Relaxed structures: Fm-3m Cs2TeCl6(100) on I-42m Zr3GeO8(001)

1 cell of Cs2TeCl6(100) on 2 of Zr3GeO8(001), with [011] along [110]; the film is strained by −3.5% and −3.5% in the plane and +3.0% along its normal. The learned potential PET-MAD placed the film on the substrate, for up to three pairs of terminations. DFT then relaxed up to 6 Å on each side of the interface, with the rest of the substrate held and the rest of the film rigid, and the same atoms of each slab alone.

The interface (24 Cl, 8 Cs, 8 Ge, 64 O, 4 Te and 24 Zr atoms), relaxed in r2SCAN+rVV10:
132
Lattice="5.0088 5.0088 0 -5.0088 5.0088 0 0 0 57.6" pbc="T T F"
O 1.334 1.342 6.967
O -1.346 3.671 6.966
O 3.663 3.671 6.966
O 1.334 6.351 6.967
Ge 2.499 2.505 7.672
Ge 2.499 7.514 7.672
Zr -0.006 5.011 7.902
Zr 5.003 5.011 7.902
O 1.418 3.585 8.634
O -1.429 6.434 8.633
O 3.58 6.434 8.633
O 1.418 8.594 8.634
O 0.961 0.966 9.569
O -0.971 4.044 9.567
O 4.038 4.044 9.567
O 0.961 5.975 9.569
Zr -0.002 2.507 10.458
Zr -2.508 5.012 10.459
Zr 2.501 5.012 10.459
Zr -0.002 7.516 10.458
O -1.531 1.532 11.389
O -3.479 3.48 11.387
O 1.53 3.48 11.387
O -1.531 6.541 11.389
O 1.069 1.069 12.151
O -1.069 3.94 12.151
O 3.94 3.94 12.151
O 1.069 6.078 12.151
Ge 0 0 13.088
Zr -2.504 2.504 13.088
Zr 2.504 2.504 13.088
Ge 0 5.009 13.088
O -1.069 1.069 14.025
O -3.94 3.94 14.025
O 1.069 3.94 14.025
O -1.069 6.078 14.025
O 1.519 1.519 14.75
O -1.519 3.49 14.75
O 3.49 3.49 14.75
O 1.519 6.528 14.75
Zr 0 2.504 15.701
Zr -2.504 5.009 15.701
Zr 2.504 5.009 15.701
Zr 0 7.513 15.701
O -0.985 0.985 16.653
O -4.023 4.023 16.653
O 0.985 4.023 16.653
O -0.985 5.994 16.653
O 1.435 1.435 17.378
O -1.435 3.573 17.378
O 3.573 3.573 17.378
O 1.435 6.444 17.378
Zr 0 0 18.315
Ge -2.504 2.504 18.315
Ge 2.504 2.504 18.315
Zr 0 5.009 18.315
O -1.435 1.435 19.252
O -3.573 3.573 19.252
O 1.435 3.573 19.252
O -1.435 6.444 19.252
O 0.986 0.986 19.977
O -0.986 4.023 19.977
O 4.023 4.023 19.977
O 0.986 5.994 19.977
Zr 0 2.504 20.929
Zr -2.504 5.009 20.929
Zr 2.504 5.009 20.929
Zr 0 7.513 20.929
O -1.511 1.51 21.887
O 1.535 3.482 21.859
O -1.515 6.521 21.886
O 1.525 8.486 21.862
O 1.069 1.096 22.62
O -1.09 3.941 22.605
O 1.084 6.081 22.627
O -1.067 8.924 22.629
Ge -0.003 0.006 23.518
Ge -0.012 5.013 23.517
Zr -2.492 7.523 23.57
Zr 2.495 7.492 23.567
O 1.059 3.908 24.389
O -3.895 3.966 24.397
O 3.893 6.018 24.458
O -1.029 6.116 24.461
O -1.498 3.499 25.205
O 1.511 1.545 25.269
O 1.534 6.507 25.372
O -1.477 8.492 25.376
Zr 0.162 2.777 26.119
Zr -2.683 4.865 26.078
Zr 2.777 5.168 26.27
Zr -0.14 7.288 26.287
O 1.23 4.121 27.087
O -1.323 5.897 27.135
O 1.086 8.729 27.1
O -0.906 1.401 27.152
Cl -1.353 8.574 28.932
Cs -3.833 5.994 29.485
Te -1.317 8.512 31.703
Cl 1.168 3.509 31.877
Cl -1.301 5.984 31.857
Cl 3.689 6.029 31.879
Cl 1.214 8.498 31.861
Cl -1.308 8.504 34.192
Cs 1.197 6.002 34.448
Cs -3.812 5.999 34.48
Cl -1.307 3.497 34.59
Te -1.306 3.495 37.146
Cl 1.229 3.461 37.145
Cl -1.269 6.028 37.146
Cl 3.662 5.97 37.147
Cl 1.169 8.542 37.144
Cl -1.305 3.496 39.711
Cs -3.812 6 39.819
Cs 1.198 6.003 39.819
Cl -1.307 8.505 39.929
Cl 1.169 3.533 42.494
Cl -1.347 5.97 42.496
Cl 3.74 6.028 42.495
Te -1.306 8.504 42.495
Cl 1.229 8.47 42.495
Cs 1.198 5.999 45.149
Cl -1.308 8.502 45.062
Cs -3.81 6 45.196
Cl -1.308 3.493 45.368
Cl 1.23 3.487 47.843
Cl -1.284 6.032 47.837
Cl 3.676 5.961 47.838
Cl 1.16 8.505 47.847
Te -1.308 3.495 47.921
Cs 1.2 5.995 50.227
Cl -1.31 3.498 50.53

The strained slab of Fm-3m Cs2TeCl6(100) alone (24 Cl, 8 Cs and 4 Te atoms), relaxed in r2SCAN+rVV10:
36
Lattice="5.0088 5.0088 0 -5.0088 5.0088 0 0 0 34.56" pbc="T T F"
Cl -1.266 8.454 6.583
Cs -3.75 5.93 6.899
Cl 1.172 3.467 9.233
Cl 3.718 6.017 9.231
Te -1.298 8.487 9.194
Cl -1.298 5.944 9.287
Cl 1.245 8.491 9.287
Cl -1.315 8.507 11.739
Cs -3.806 5.992 11.941
Cs 1.202 5.995 11.899
Cl -1.297 3.485 12.043
Te -1.298 3.487 14.605
Cl 1.237 3.454 14.604
Cl -1.26 6.02 14.605
Cl 3.67 5.963 14.606
Cl 1.177 8.534 14.603
Cl -1.297 3.489 17.17
Cs -3.803 5.993 17.278
Cs 1.206 5.995 17.279
Cl -1.298 8.497 17.388
Cl 1.177 3.525 19.953
Cl -1.339 5.963 19.955
Cl 3.749 6.02 19.954
Te -1.298 8.496 19.954
Cl 1.237 8.463 19.953
Cl -1.3 8.495 22.521
Cs 1.207 5.991 22.608
Cs -3.802 5.993 22.655
Cl -1.299 3.486 22.827
Cl 1.239 3.479 25.302
Cl -1.276 6.025 25.296
Cl 3.684 5.954 25.297
Cl 1.168 8.498 25.306
Te -1.3 3.488 25.38
Cs 1.208 5.988 27.686
Cl -1.302 3.491 27.989

The interface (24 Cl, 8 Cs, 8 Ge, 64 O, 4 Te and 24 Zr atoms), relaxed in r2SCAN+rVV10:
132
Lattice="5.0088 5.0088 0 -5.0088 5.0088 0 0 0 57.6" pbc="T T F"
O 1.163 1.177 6.999
O -1.17 3.853 7
O 3.839 3.853 7
O 1.163 6.186 6.999
Zr -0.005 2.514 7.957
Zr -2.511 5.018 7.957
Zr 2.498 5.018 7.957
Zr -0.005 7.523 7.957
O -1.504 1.508 8.849
O -3.507 3.511 8.847
O 1.502 3.511 8.847
O -1.504 6.517 8.849
O 1.074 1.077 9.675
O -1.073 3.934 9.674
O 1.074 6.085 9.675
O -1.073 8.943 9.674
Ge 0 0 10.585
Zr -2.505 2.506 10.561
Zr 2.503 2.506 10.561
Ge 0 5.009 10.585
O -1.078 1.078 11.497
O -3.929 3.932 11.498
O 1.079 3.932 11.498
O -1.078 6.087 11.497
O 1.519 1.519 12.241
O -1.519 3.49 12.241
O 3.49 3.49 12.241
O 1.519 6.528 12.241
Zr 0 2.504 13.192
Zr -2.504 5.009 13.192
Zr 2.504 5.009 13.192
Zr 0 7.513 13.192
O -0.985 0.985 14.144
O -4.023 4.023 14.144
O 0.985 4.023 14.144
O -0.985 5.994 14.144
O 1.435 1.435 14.869
O -1.435 3.573 14.869
O 3.573 3.573 14.869
O 1.435 6.444 14.869
Zr 0 0 15.806
Ge -2.504 2.504 15.806
Ge 2.504 2.504 15.806
Zr 0 5.009 15.806
O -1.435 1.435 16.743
O -3.573 3.573 16.743
O 1.435 3.573 16.743
O -1.435 6.444 16.743
O 0.986 0.986 17.468
O -0.986 4.023 17.468
O 4.023 4.023 17.468
O 0.986 5.994 17.468
Zr 0 2.504 18.419
Zr -2.504 5.009 18.419
Zr 2.504 5.009 18.419
Zr 0 7.513 18.419
O -1.519 1.519 19.371
O -3.49 3.49 19.371
O 1.519 3.49 19.371
O -1.519 6.528 19.371
O 1.069 1.069 20.096
O -1.069 3.94 20.096
O 3.94 3.94 20.096
O 1.069 6.078 20.096
Ge 0 0 21.033
Zr -2.504 2.504 21.033
Zr 2.504 2.504 21.033
Ge 0 5.009 21.033
O -1.07 1.078 21.943
O -3.934 3.936 21.943
O 1.069 3.942 21.959
O -1.066 6.081 21.958
O -1.521 3.484 22.737
O -3.477 6.536 22.723
O -1.522 8.494 22.707
O 1.533 6.533 22.752
Zr 0.002 2.507 23.657
Zr -2.491 5.02 23.656
Zr 2.502 4.998 23.664
Zr -0.016 7.5 23.651
O -0.942 0.947 24.525
O -3.996 3.996 24.531
O 0.98 4.021 24.579
O -0.923 5.93 24.567
O -3.544 6.39 25.423
O -1.381 8.566 25.362
O -1.387 3.536 25.532
O 1.463 6.375 25.576
Zr 0.031 9.974 26.165
Zr 0.014 4.952 26.311
Ge -2.447 7.498 26.327
Ge -2.462 2.465 26.507
O 1.466 3.604 27.135
O -3.661 3.661 27.149
O -1.325 6.404 27.134
O -1.264 1.27 27.156
Cl -0.881 4.059 28.985
Cs -3.484 6.471 29.497
Te -0.874 4.068 31.744
Cl -0.894 1.541 31.929
Cl -3.401 4.045 31.926
Cl 1.643 4.059 31.866
Cl -0.883 6.585 31.864
Cl -0.858 4.086 34.227
Cs -3.373 6.579 34.507
Cs 1.636 6.576 34.472
Cl -0.872 9.077 34.611
Cl -0.905 1.597 37.166
Cl 1.606 4.039 37.166
Cl -3.343 4.111 37.165
Cl -0.827 6.548 37.167
Te -0.868 9.081 37.166
Cl -0.869 9.083 39.731
Cs -3.371 6.578 39.84
Cs 1.637 6.58 39.84
Cl -0.867 4.074 39.949
Cl -0.827 1.539 42.517
Cl -3.403 4.039 42.515
Te -0.868 4.072 42.515
Cl 1.666 4.111 42.514
Cl -0.905 6.605 42.515
Cl -0.866 4.072 45.083
Cs -3.372 6.578 45.216
Cs 1.637 6.577 45.169
Cl -0.866 9.08 45.388
Cl -0.89 1.601 47.857
Cl -3.334 4.074 47.867
Cl 1.605 4.065 47.863
Cl -0.841 6.539 47.858
Te -0.865 9.082 47.941
Cs 1.635 6.573 50.248
Cl -0.864 9.085 50.55
